Relaxed structures: InAs/In0.8125Ga0.1875As0.625P0.375 on InP(001)

Each layer is strained to the substrate's lattice, and an alloy is one quasirandom cell.

A superlattice of the two layers (As39Ga4In44P9), relaxed in r2SCAN:
96
Lattice="8.3226 0 0 0 8.3226 0 0 0 36.8335" pbc="T T T"
In 0.003 4.168 0.838
In 4.153 4.169 0.843
In 4.166 8.318 0.783
In 8.315 8.317 0.82
As 2.077 4.166 2.414
As 6.241 4.164 2.405
As 2.089 8.319 2.376
As 6.23 8.321 2.387
In 2.083 2.07 3.966
In 6.24 2.077 3.968
In 6.24 6.247 3.973
In 2.082 6.253 3.974
As 0.001 2.077 5.541
As 4.161 2.079 5.544
As 0 6.245 5.546
As 4.161 6.244 5.548
In 0.001 0.001 7.121
In 4.162 0.001 7.121
In 0.002 4.16 7.118
In 4.161 4.16 7.118
As 2.082 0 8.693
As 6.242 0 8.692
As 2.083 4.161 8.697
As 6.241 4.16 8.695
In 2.086 2.077 10.27
In 6.24 2.076 10.268
In 2.086 6.244 10.27
In 6.24 6.245 10.268
As 0.001 2.075 11.836
As 0.001 6.245 11.837
As 4.164 2.065 11.851
As 4.164 6.256 11.852
In 0.004 0 13.417
In 4.168 4.159 13.402
In 8.32 4.159 13.401
In 4.162 0 13.456
As 2.061 0.001 15.021
As 6.266 0 15.016
As 2.083 4.157 14.961
As 6.244 4.158 14.976
In 2.061 2.107 16.57
In 6.268 2.097 16.574
In 2.061 6.212 16.561
In 6.268 6.222 16.57
As 4.163 2.074 18.11
As 4.161 6.247 18.098
As 0.004 2.189 18.188
As 0.007 6.129 18.178
In 0.031 8.316 19.619
Ga 0.002 4.165 19.661
In 4.17 4.166 19.66
In 4.132 8.316 19.68
P 1.977 4.164 21.011
P 6.355 4.174 21.032
P 2.053 8.315 21.143
As 6.273 8.304 21.187
In 2.032 2.118 22.54
In 6.302 2.172 22.605
In 2.034 6.198 22.558
In 6.305 6.143 22.664
As 4.145 2.106 24.058
As 4.128 6.213 24.109
As 0.029 2.19 24.219
As 0.056 6.12 24.271
In 4.13 0.022 25.628
In 0.026 0.016 25.675
Ga 0.081 4.128 25.723
In 4.089 4.135 25.671
As 6.325 4.158 27.049
P 2.001 4.063 27.153
As 6.23 8.32 27.175
As 2.085 0.106 27.273
Ga 2.084 2.178 28.629
In 2.079 6.162 28.623
In 6.226 2.124 28.672
In 6.235 6.195 28.674
P 4.037 2.132 30.002
As 0.105 2.201 30.126
P 4.139 6.211 30.096
As 0.015 6.131 30.222
In 4.078 0.031 31.47
In 0.065 0.029 31.596
In 4.134 4.146 31.571
Ga 0.023 4.142 31.652
P 6.325 4.136 32.949
As 6.2 0.025 33.008
P 1.994 4.158 33.003
P 2.109 0.007 33.078
In 2.071 2.103 34.516
In 6.25 2.139 34.532
In 2.071 6.223 34.505
In 6.251 6.184 34.483
As 0.003 2.088 36.102
As 4.156 2.112 36.084
As 4.166 6.213 36.061
As 8.316 6.237 36.08
